Relaxed structures from a DFT study of interstitial H in La2O3 (P-3m1)

They can include metastable forms and reference structures, such as a clean host or a free molecule. Learned potentials proposed many of the starting structures, and made any amorphous part.

A periodic cell (HLa48O72, charge +1), relaxed in HSE06:
121
Lattice="0 13.5758 0 11.757 -6.7879 0 0 -6.7879 -12.2783" pbc="T T T"
O 9.778 -7.956 -11.39
O 5.839 -7.918 -11.372
O 0.006 -4.552 -11.37
O 11.741 -4.631 -11.435
O 4 -4.457 -11.431
O 7.857 -4.519 -11.39
O 1.958 -1.146 -11.388
O 5.898 -1.096 -11.386
O 9.824 -1.13 -11.367
O 3.898 2.304 -11.374
O 7.816 2.275 -11.399
O 1.773 5.764 -11.175
La 2.094 -5.492 -10.771
La 11.684 -2.465 -10.77
La 9.74 1.16 -10.761
La 11.748 -9.06 -10.729
La 7.797 -9.046 -10.73
La 9.769 -5.713 -10.734
La 5.908 -5.65 -10.729
La 7.837 -2.255 -10.728
La 3.95 -2.208 -10.736
La 1.973 1.108 -10.731
La 5.851 1.167 -10.73
La 3.855 4.568 -10.691
H 0.458 6.521 -9.904
O 9.805 -10.207 -9.197
O 7.836 -6.787 -9.225
O 11.742 -6.81 -9.19
O 3.938 -6.723 -9.233
O 1.976 -3.411 -9.239
O 5.901 -3.377 -9.203
O 9.827 -3.413 -9.229
O 3.914 0.015 -9.235
O 7.865 0.005 -9.201
O 1.91 3.347 -9.227
O 5.87 3.406 -9.214
O 11.695 0.031 -9.144
La 9.803 -7.91 -7.678
La 3.924 -4.523 -7.687
La 7.824 -4.532 -7.676
La 9.75 -1.164 -7.655
La 1.955 -1.115 -7.684
La 5.872 -1.136 -7.693
La 0.002 2.254 -7.673
La 3.931 2.255 -7.689
La 7.858 2.255 -7.695
La 11.755 2.314 -7.651
La 5.899 5.654 -7.692
La 1.989 5.635 -7.649
O 3.924 4.528 -7.053
O 5.88 -5.661 -7.029
O 9.783 -5.651 -7.016
O 0.003 -2.254 -7.016
O 3.906 -2.252 -7.048
O 7.827 -2.274 -7.021
O 1.969 1.137 -7.025
O 5.886 1.13 -7.046
O 9.831 1.107 -7.04
O 0.002 4.538 -7.038
O 7.85 4.525 -7.037
O 1.943 7.905 -7.048
O 3.911 -4.52 -5.265
O 5.868 -1.132 -5.264
O 7.853 2.257 -5.265
O 1.97 5.647 -5.258
O 5.888 5.652 -5.257
O 9.804 -7.909 -5.226
O 7.819 -4.522 -5.218
O 11.754 -4.53 -5.228
O 1.946 -1.116 -5.248
O 9.783 -1.15 -5.242
O 3.932 2.267 -5.247
O 0.003 9.063 -5.232
La 5.853 -5.667 -4.586
La 9.777 -5.644 -4.579
La 0.006 -2.257 -4.564
La 3.901 -2.253 -4.588
La 7.813 -2.251 -4.568
La 1.978 1.141 -4.582
La 5.895 1.122 -4.599
La 9.797 1.118 -4.59
La 0.002 4.523 -4.583
La 3.935 4.53 -4.582
La 7.847 4.518 -4.59
La 1.972 7.915 -4.591
O 9.791 -3.394 -3.051
O 3.911 -0.005 -3.073
O 7.824 -0.01 -3.108
O 1.97 3.408 -3.075
O 5.887 3.395 -3.073
O 9.786 3.384 -3.067
O 0.007 6.779 -3.083
O 3.926 6.797 -3.118
O 7.825 6.789 -3.051
O 1.97 10.199 -3.073
O 5.812 -3.352 -3.038
O 0.026 -0.018 -2.996
La 7.814 -4.515 -1.565
La 9.778 -1.163 -1.555
La 11.75 2.205 -1.594
La 3.967 2.297 -1.592
La 7.849 2.267 -1.557
La 1.961 5.645 -1.556
La 5.897 5.688 -1.555
La 1.898 -1.093 -1.517
La 5.829 -1.127 -1.538
La -0.001 2.258 -1.542
La 9.798 5.654 -1.54
La 3.895 9.098 -1.539
O 9.777 -5.649 -0.893
O 7.8 -2.256 -0.897
O 11.753 -2.276 -0.888
O 5.895 1.128 -0.902
O 9.781 1.096 -0.914
O 2.01 1.171 -0.883
O 7.845 4.534 -0.882
O 11.751 4.461 -0.885
O 3.938 4.56 -0.91
O 1.974 7.908 -0.91
O 5.85 7.948 -0.895
O 3.822 -2.202 -0.812

A periodic cell (HLa48O72, charge -1), relaxed in HSE06:
121
Lattice="0 13.5758 0 11.757 -6.7879 0 0 -6.7879 -12.2783" pbc="T T T"
O 5.893 -7.92 -11.389
O 9.793 -7.906 -11.389
O 3.911 -4.528 -11.367
O 7.829 -4.536 -11.384
O 1.964 -1.118 -11.389
O 5.864 -1.132 -11.388
O 0 2.27 -11.369
O 3.928 2.252 -11.384
O 7.846 2.259 -11.367
O 0 -4.414 -11.343
O 9.701 -1.19 -11.349
O 2.056 5.599 -11.349
La 1.895 -5.697 -10.79
La 9.861 1.091 -10.79
La 0 4.596 -10.792
La 7.856 -9.058 -10.724
La 5.861 -5.665 -10.723
La 9.798 -5.639 -10.722
La 3.901 -2.27 -10.724
La 7.789 -2.288 -10.715
La 0 -2.208 -10.714
La 1.959 1.149 -10.722
La 5.896 1.123 -10.723
La 3.968 4.5 -10.715
O 9.793 -10.138 -9.173
O 3.954 -6.801 -9.186
O 7.844 -6.789 -9.187
O 5.859 -3.397 -9.208
O 9.772 -3.425 -9.174
O 1.963 -3.35 -9.173
O 0 0.015 -9.202
O 3.912 -0.001 -9.188
O 7.803 -0.013 -9.185
O 1.984 3.363 -9.174
O 5.898 3.391 -9.208
O 0 6.779 -9.247
La 9.793 -7.921 -7.671
La 3.912 -4.525 -7.705
La 7.847 -4.532 -7.684
La 1.964 -1.133 -7.671
La 5.874 -1.127 -7.683
La 9.788 -1.141 -7.706
La 0 2.267 -7.693
La 3.91 2.257 -7.684
La 7.845 2.263 -7.705
La 1.968 5.647 -7.707
La 5.883 5.661 -7.683
La 0 9.069 -7.707
O 9.805 1.128 -7.057
O 1.952 7.916 -7.057
O 5.879 -5.655 -7.03
O 9.799 -5.658 -7.008
O 0 -2.259 -7.011
O 3.915 -2.261 -7.015
O 7.835 -2.266 -7.033
O 1.958 1.13 -7.008
O 5.878 1.133 -7.03
O 0 4.526 -7.042
O 3.922 4.522 -7.033
O 7.842 4.527 -7.015
O 3.915 -4.527 -5.263
O 9.799 -1.131 -5.269
O 7.841 2.26 -5.263
O 1.958 5.657 -5.27
O 0 9.046 -5.266
O 9.805 -7.916 -5.221
O 7.835 -4.523 -5.245
O 1.952 -1.128 -5.221
O 5.879 -1.133 -5.248
O 0 2.261 -5.236
O 3.922 2.265 -5.245
O 5.878 5.654 -5.248
La 5.874 -5.662 -4.595
La 9.788 -5.647 -4.571
La 0 -2.282 -4.571
La 3.912 -2.263 -4.572
La 7.847 -2.257 -4.594
La 1.968 1.141 -4.572
La 5.883 1.126 -4.595
La 9.793 1.133 -4.607
La 0 4.52 -4.585
La 3.91 4.531 -4.594
La 7.845 4.524 -4.572
La 1.964 7.921 -4.607
O 5.859 -3.392 -3.069
O 9.772 -3.364 -3.104
O 3.954 0.012 -3.093
O 7.844 0 -3.09
O 9.793 3.349 -3.105
O 1.984 3.424 -3.104
O 5.898 3.396 -3.069
O 0 6.772 -3.076
O 3.913 6.788 -3.091
O 7.802 6.8 -3.093
O 1.964 10.137 -3.105
O 0 0.008 -3.031
La 7.789 -4.5 -1.563
La 5.861 -1.123 -1.555
La 9.798 -1.149 -1.556
La 3.968 2.288 -1.563
La 7.855 2.27 -1.553
La 1.959 5.639 -1.556
La 5.896 5.665 -1.555
La 0 8.995 -1.564
La 3.902 9.058 -1.553
La 1.895 -1.092 -1.488
La 0 2.191 -1.485
La 9.861 5.696 -1.488
O 9.7 -5.599 -0.929
O 3.911 -2.26 -0.911
O 7.829 -2.252 -0.894
O 5.893 1.132 -0.889
O 9.793 1.118 -0.889
O 2.056 1.189 -0.929
O 0 4.517 -0.909
O 3.928 4.536 -0.894
O 7.846 4.528 -0.911
O 1.964 7.906 -0.889
O 5.864 7.92 -0.889
O 0 11.201 -0.935
H 0 -0.001 0

A periodic cell (HLa48O72, charge +1), relaxed in DD-r2SCAN (22.5% exact exchange):
121
Lattice="0 13.59 0 11.7693 -6.795 0 0 -6.795 -12.2225" pbc="T T T"
O 11.761 -4.636 -11.376
O 4.008 -4.469 -11.372
O 9.796 -7.967 -11.332
O 5.853 -7.93 -11.313
O 0.014 -4.568 -11.302
O 7.871 -4.528 -11.333
O 1.966 -1.153 -11.33
O 5.91 -1.105 -11.328
O 9.847 -1.133 -11.299
O 3.908 2.298 -11.316
O 7.827 2.274 -11.342
O 1.788 5.761 -11.136
La 7.814 -9.059 -10.673
La 11.767 -9.074 -10.672
La 5.921 -5.659 -10.673
La 9.788 -5.721 -10.678
La 2.106 -5.509 -10.711
La 11.709 -2.471 -10.711
La 7.853 -2.262 -10.671
La 3.96 -2.218 -10.678
La 1.98 1.102 -10.675
La 5.864 1.16 -10.673
La 9.751 1.161 -10.702
La 3.869 4.564 -10.637
H 0.415 6.553 -9.891
O 9.815 -10.215 -9.157
O 7.851 -6.799 -9.178
O 11.763 -6.817 -9.15
O 3.943 -6.741 -9.188
O 1.988 -3.412 -9.19
O 5.908 -3.388 -9.162
O 9.836 -3.426 -9.182
O 3.926 0.008 -9.187
O 7.869 0.003 -9.16
O 1.921 3.353 -9.184
O 5.88 3.404 -9.168
O 11.711 0.029 -9.101
La 3.934 -4.529 -7.653
La 1.964 -1.121 -7.653
La 5.883 -1.139 -7.661
La 3.94 2.253 -7.657
La 7.867 2.255 -7.662
La 5.908 5.657 -7.661
La 9.816 -7.923 -7.647
La 7.841 -4.542 -7.645
La 9.764 -1.169 -7.627
La 0.006 2.25 -7.64
La 1.996 5.637 -7.628
La 0.004 9.108 -7.623
O 5.891 -5.671 -6.999
O 9.8 -5.663 -6.986
O 0.008 -2.26 -6.988
O 3.917 -2.259 -7.014
O 7.839 -2.281 -6.993
O 1.977 1.134 -6.995
O 5.896 1.128 -7.013
O 9.846 1.105 -7.015
O 0.005 4.54 -7.015
O 3.932 4.529 -7.023
O 7.861 4.526 -7.006
O 1.949 7.91 -7.023
O 9.82 -7.923 -5.198
O 3.919 -4.53 -5.234
O 7.835 -4.532 -5.19
O 9.798 -1.154 -5.214
O 1.954 -1.122 -5.218
O 5.88 -1.137 -5.231
O 0.003 2.257 -5.201
O 3.941 2.266 -5.214
O 7.867 2.255 -5.234
O 1.977 5.649 -5.232
O 5.897 5.655 -5.226
O 0.008 9.067 -5.203
La 5.867 -5.675 -4.557
La 3.911 -2.259 -4.558
La 1.983 1.137 -4.553
La 5.906 1.12 -4.568
La 9.812 1.115 -4.563
La 0.007 4.524 -4.557
La 3.942 4.532 -4.556
La 7.859 4.521 -4.56
La 1.977 7.917 -4.566
La 9.796 -5.657 -4.548
La 0.01 -2.263 -4.536
La 7.827 -2.26 -4.54
O 3.921 -0.01 -3.054
O 7.839 -0.012 -3.086
O 1.974 3.407 -3.059
O 5.903 3.397 -3.056
O 9.803 3.385 -3.051
O 0.011 6.777 -3.068
O 3.931 6.8 -3.094
O 1.976 10.204 -3.055
O 5.832 -3.367 -3.027
O 9.809 -3.402 -3.038
O 0.026 -0.017 -2.986
O 7.842 6.79 -3.038
La 7.828 -4.524 -1.563
La 9.796 -1.167 -1.553
La 3.976 2.293 -1.589
La 7.864 2.265 -1.554
La 1.969 5.646 -1.553
La 5.908 5.686 -1.551
La 0 9.001 -1.591
La 1.911 -1.101 -1.508
La 5.845 -1.132 -1.534
La 0.005 2.255 -1.537
La 9.816 5.657 -1.534
La 3.905 9.097 -1.537
O 9.792 -5.658 -0.889
O 7.817 -2.262 -0.896
O 5.907 1.126 -0.9
O 9.799 1.094 -0.912
O 2.018 1.168 -0.881
O 0.002 4.509 -0.883
O 7.862 4.536 -0.877
O 3.947 4.557 -0.909
O 1.98 7.911 -0.906
O 5.864 7.949 -0.893
O 0 11.257 -0.883
O 3.839 -2.214 -0.814

A periodic cell (HLa48O72, charge -1), relaxed in DD-r2SCAN (22.5% exact exchange):
121
Lattice="0 13.59 0 11.7693 -6.795 0 0 -6.795 -12.2225" pbc="T T T"
H 0 -6.795 -12.221
O 5.899 -7.928 -11.332
O 9.802 -7.914 -11.332
O 3.916 -4.533 -11.314
O 7.837 -4.541 -11.328
O 0 -4.418 -11.285
O 9.71 -1.19 -11.291
O 1.966 -1.119 -11.332
O 5.87 -1.133 -11.332
O 0 2.272 -11.315
O 3.931 2.254 -11.328
O 7.853 2.262 -11.314
O 2.058 5.605 -11.291
La 7.863 -9.067 -10.671
La 1.901 -5.7 -10.735
La 5.867 -5.671 -10.669
La 9.808 -5.645 -10.668
La 3.906 -2.272 -10.671
La 7.8 -2.289 -10.66
La 0 -2.212 -10.659
La 1.96 1.15 -10.668
La 5.901 1.124 -10.669
La 9.868 1.095 -10.735
La 3.969 4.505 -10.66
La 0 4.598 -10.737
O 5.865 -3.401 -9.164
O 0 0.016 -9.158
O 5.904 3.394 -9.164
O 0 6.788 -9.192
O 9.801 -10.157 -9.136
O 3.952 -6.803 -9.146
O 7.851 -6.795 -9.147
O 1.967 -3.362 -9.136
O 9.789 -3.424 -9.137
O 3.918 -0.001 -9.147
O 7.816 -0.008 -9.146
O 1.98 3.371 -9.137
La 3.915 -4.53 -7.676
La 7.853 -4.536 -7.654
La 5.878 -1.129 -7.654
La 9.801 -1.141 -7.678
La 0 2.271 -7.664
La 3.916 2.259 -7.654
La 7.854 2.265 -7.676
La 1.968 5.654 -7.678
La 5.89 5.666 -7.654
La 0 9.076 -7.678
La 9.804 -7.927 -7.642
La 1.965 -1.132 -7.642
O 5.884 -5.661 -7.002
O 9.808 -5.662 -6.982
O 0 -2.262 -6.987
O 3.919 -2.263 -6.989
O 7.842 -2.268 -7.007
O 1.961 1.133 -6.982
O 5.884 1.134 -7.002
O 9.815 1.129 -7.024
O 0 4.532 -7.012
O 3.927 4.527 -7.007
O 7.85 4.532 -6.989
O 1.954 7.924 -7.024
O 9.815 -7.924 -5.198
O 3.919 -4.532 -5.233
O 7.842 -4.527 -5.216
O 1.954 -1.129 -5.198
O 5.884 -1.134 -5.22
O 9.807 -1.133 -5.24
O 0 2.263 -5.211
O 3.927 2.268 -5.216
O 7.85 2.263 -5.233
O 1.961 5.662 -5.24
O 5.884 5.661 -5.22
O 0 9.057 -5.235
La 5.878 -5.666 -4.568
La 7.853 -2.259 -4.568
La 5.89 1.129 -4.568
La 9.804 1.133 -4.58
La 0 4.524 -4.558
La 3.916 4.536 -4.568
La 1.965 7.928 -4.58
La 9.801 -5.654 -4.544
La 0 -2.28 -4.544
La 3.915 -2.265 -4.546
La 1.968 1.141 -4.544
La 7.854 4.53 -4.546
O 5.865 -3.394 -3.058
O 9.789 -3.371 -3.085
O 3.952 0.008 -3.076
O 7.851 0 -3.075
O 1.98 3.424 -3.085
O 5.904 3.401 -3.058
O 9.801 3.362 -3.086
O 0 6.779 -3.064
O 3.918 6.795 -3.075
O 7.817 6.803 -3.076
O 1.967 10.157 -3.086
O 0 0.007 -3.029
La 7.8 -4.506 -1.562
La 5.867 -1.124 -1.553
La 9.808 -1.149 -1.554
La 3.969 2.289 -1.562
La 7.863 2.272 -1.551
La 1.96 5.646 -1.554
La 5.901 5.671 -1.554
La 0 9.008 -1.563
La 3.906 9.067 -1.552
La 1.901 -1.095 -1.488
La 0 2.198 -1.485
La 9.868 5.7 -1.488
O 9.711 -5.605 -0.931
O 3.916 -2.262 -0.909
O 7.838 -2.254 -0.895
O 5.899 1.133 -0.891
O 9.803 1.119 -0.89
O 2.058 1.19 -0.932
O 0 4.524 -0.907
O 3.931 4.541 -0.895
O 7.852 4.533 -0.909
O 1.966 7.914 -0.89
O 5.87 7.928 -0.891
O 0 11.214 -0.937

A periodic cell (HLa48O72, charge +1), relaxed in r2SCAN:
121
Lattice="0 13.632 0 11.8057 -6.816 0 0 -6.816 -12.2535" pbc="T T T"
O 9.826 -7.992 -11.361
O 11.796 -4.653 -11.405
O 4.023 -4.481 -11.401
O 7.894 -4.542 -11.362
O 1.972 -1.156 -11.359
O 5.929 -1.107 -11.357
O 7.852 2.281 -11.371
O 5.87 -7.956 -11.342
O 0.013 -4.58 -11.335
O 9.875 -1.137 -11.332
O 3.921 2.308 -11.344
O 1.79 5.782 -11.159
La 7.838 -9.088 -10.698
La 11.803 -9.102 -10.698
La 5.939 -5.678 -10.698
La 9.816 -5.74 -10.703
La 2.111 -5.522 -10.737
La 11.742 -2.479 -10.736
La 7.877 -2.269 -10.696
La 3.972 -2.223 -10.704
La 1.987 1.107 -10.7
La 5.882 1.164 -10.698
La 9.783 1.162 -10.728
La 3.879 4.58 -10.661
H 0.432 6.564 -9.91
O 9.846 -10.248 -9.179
O 3.958 -6.76 -9.212
O 7.875 -6.82 -9.203
O 11.798 -6.839 -9.171
O 1.993 -3.421 -9.215
O 5.928 -3.398 -9.183
O 9.866 -3.438 -9.206
O 3.938 0.009 -9.212
O 7.895 0.002 -9.182
O 1.927 3.36 -9.208
O 5.9 3.414 -9.191
O 11.746 0.029 -9.123
La 9.847 -7.948 -7.668
La 7.864 -4.555 -7.666
La 3.947 -4.543 -7.675
La 1.969 -1.125 -7.675
La 5.902 -1.143 -7.682
La 0.006 2.256 -7.661
La 3.952 2.261 -7.679
La 7.892 2.262 -7.684
La 5.926 5.674 -7.682
La 9.796 -1.173 -7.648
La 2.001 5.655 -7.648
La 0.004 9.136 -7.644
O 5.909 -5.688 -7.016
O 9.829 -5.68 -7.003
O 0.008 -2.268 -7.006
O 3.928 -2.265 -7.033
O 7.864 -2.288 -7.01
O 1.983 1.138 -7.013
O 5.915 1.131 -7.032
O 9.877 1.107 -7.032
O 3.944 4.543 -7.042
O 7.886 4.54 -7.024
O 0.006 4.552 -7.031
O 1.956 7.935 -7.039
O 9.851 -7.947 -5.21
O 3.932 -4.543 -5.247
O 7.858 -4.545 -5.201
O 9.829 -1.159 -5.227
O 1.959 -1.125 -5.232
O 5.898 -1.14 -5.245
O 0.003 2.262 -5.213
O 3.954 2.274 -5.228
O 7.891 2.262 -5.247
O 1.983 5.667 -5.246
O 5.916 5.672 -5.24
O 0.008 9.095 -5.216
La 5.884 -5.693 -4.566
La 9.825 -5.674 -4.558
La 3.922 -2.265 -4.568
La 1.991 1.141 -4.562
La 5.925 1.123 -4.578
La 9.842 1.118 -4.573
La 0.007 4.538 -4.567
La 3.954 4.546 -4.566
La 7.884 4.534 -4.57
La 1.984 7.942 -4.575
La 0.011 -2.271 -4.546
La 7.851 -2.266 -4.55
O 3.932 -0.011 -3.064
O 7.863 -0.013 -3.097
O 1.981 3.418 -3.068
O 5.921 3.408 -3.064
O 9.833 3.395 -3.059
O 0.012 6.798 -3.075
O 3.943 6.821 -3.106
O 1.982 10.237 -3.063
O 5.846 -3.375 -3.032
O 9.839 -3.413 -3.045
O 0.028 -0.018 -2.991
O 7.866 6.811 -3.045
La 7.852 -4.538 -1.568
La 9.826 -1.171 -1.559
La 3.989 2.301 -1.595
La 7.888 2.271 -1.56
La 1.975 5.664 -1.559
La 5.927 5.704 -1.557
La -0.001 9.027 -1.597
La 1.914 -1.103 -1.514
La 5.862 -1.136 -1.539
La 0.005 2.262 -1.544
La 9.846 5.674 -1.541
La 3.917 9.128 -1.542
O 9.822 -5.676 -0.892
O 7.84 -2.269 -0.899
O 5.925 1.128 -0.903
O 9.829 1.097 -0.915
O 2.025 1.172 -0.883
O 0.003 4.524 -0.886
O 7.886 4.549 -0.881
O 3.959 4.572 -0.911
O 1.987 7.936 -0.909
O 5.881 7.974 -0.896
O -0.001 11.291 -0.885
O 3.847 -2.219 -0.814

A periodic cell (HLa48O72, charge -1), relaxed in r2SCAN:
121
Lattice="0 13.632 0 11.8057 -6.816 0 0 -6.816 -12.2535" pbc="T T T"
O 5.917 -7.952 -11.361
O 9.832 -7.939 -11.361
O 7.862 -4.555 -11.357
O 1.972 -1.123 -11.361
O 5.888 -1.136 -11.361
O 3.943 2.261 -11.357
O 3.928 -4.547 -11.342
O 0 -4.432 -11.314
O 9.74 -1.194 -11.32
O 0 2.279 -11.343
O 7.877 2.269 -11.342
O 2.065 5.622 -11.32
La 1.906 -5.718 -10.76
La 9.899 1.098 -10.76
La 0 4.613 -10.762
La 7.887 -9.096 -10.696
La 5.885 -5.688 -10.694
La 9.839 -5.663 -10.693
La 3.918 -2.28 -10.696
La 7.823 -2.297 -10.685
La 0 -2.218 -10.684
La 5.92 1.128 -10.694
La 1.966 1.153 -10.693
La 3.982 4.519 -10.685
O 9.832 -10.188 -9.158
O 3.965 -6.824 -9.169
O 7.875 -6.817 -9.17
O 1.973 -3.372 -9.158
O 5.883 -3.412 -9.189
O 9.818 -3.434 -9.159
O 0 0.016 -9.182
O 3.93 -0.001 -9.17
O 7.84 -0.008 -9.169
O 1.986 3.382 -9.159
O 5.922 3.404 -9.189
O 0 6.809 -9.219
La 9.834 -7.952 -7.663
La 7.877 -4.55 -7.676
La 3.926 -4.544 -7.698
La 1.971 -1.136 -7.663
La 5.897 -1.132 -7.675
La 9.831 -1.145 -7.699
La 0 2.279 -7.686
La 3.927 2.266 -7.675
La 7.879 2.272 -7.698
La 1.974 5.671 -7.699
La 5.908 5.684 -7.675
La 0 9.104 -7.699
O 5.902 -5.678 -7.02
O 9.838 -5.68 -7
O 0 -2.269 -7.005
O 3.931 -2.27 -7.006
O 7.866 -2.275 -7.024
O 1.967 1.136 -7
O 5.903 1.138 -7.02
O 9.845 1.132 -7.043
O 0 4.546 -7.03
O 3.939 4.541 -7.024
O 7.874 4.546 -7.006
O 1.96 7.948 -7.043
O 9.838 -1.136 -5.253
O 1.967 5.68 -5.253
O 9.845 -7.948 -5.21
O 3.931 -4.546 -5.247
O 7.866 -4.541 -5.229
O 1.96 -1.132 -5.21
O 5.902 -1.138 -5.233
O 0 2.27 -5.223
O 3.939 2.275 -5.229
O 7.874 2.27 -5.247
O 5.902 5.678 -5.233
O 0 9.085 -5.248
La 5.897 -5.684 -4.578
La 9.831 -5.671 -4.554
La 0 -2.288 -4.554
La 3.926 -2.272 -4.555
La 7.877 -2.266 -4.578
La 1.974 1.145 -4.554
La 5.908 1.132 -4.578
La 9.834 1.136 -4.59
La 0 4.538 -4.567
La 7.879 4.544 -4.555
La 3.927 4.55 -4.578
La 1.971 7.952 -4.59
O 5.883 -3.404 -3.065
O 9.819 -3.381 -3.094
O 3.964 0.008 -3.085
O 7.875 0 -3.084
O 1.986 3.435 -3.094
O 5.922 3.412 -3.064
O 9.832 3.372 -3.095
O 0 6.8 -3.07
O 3.929 6.816 -3.084
O 7.84 6.824 -3.085
O 1.973 10.188 -3.095
O 0 0.008 -3.035
La 7.823 -4.519 -1.568
La 9.839 -1.153 -1.56
La 5.885 -1.128 -1.559
La 3.982 2.297 -1.568
La 7.887 2.279 -1.557
La 1.966 5.663 -1.56
La 5.919 5.688 -1.559
La 0 9.035 -1.569
La 3.918 9.095 -1.557
La 1.907 -1.098 -1.493
La 0 2.204 -1.491
La 9.898 5.718 -1.493
O 9.74 -5.622 -0.933
O 3.928 -2.269 -0.912
O 7.862 -2.261 -0.897
O 5.917 1.136 -0.893
O 9.833 1.123 -0.892
O 2.064 1.194 -0.933
O 0 4.538 -0.909
O 7.877 4.547 -0.911
O 3.943 4.555 -0.897
O 1.972 7.939 -0.892
O 5.888 7.952 -0.893
O 0 11.248 -0.939
H 0 0 0.001
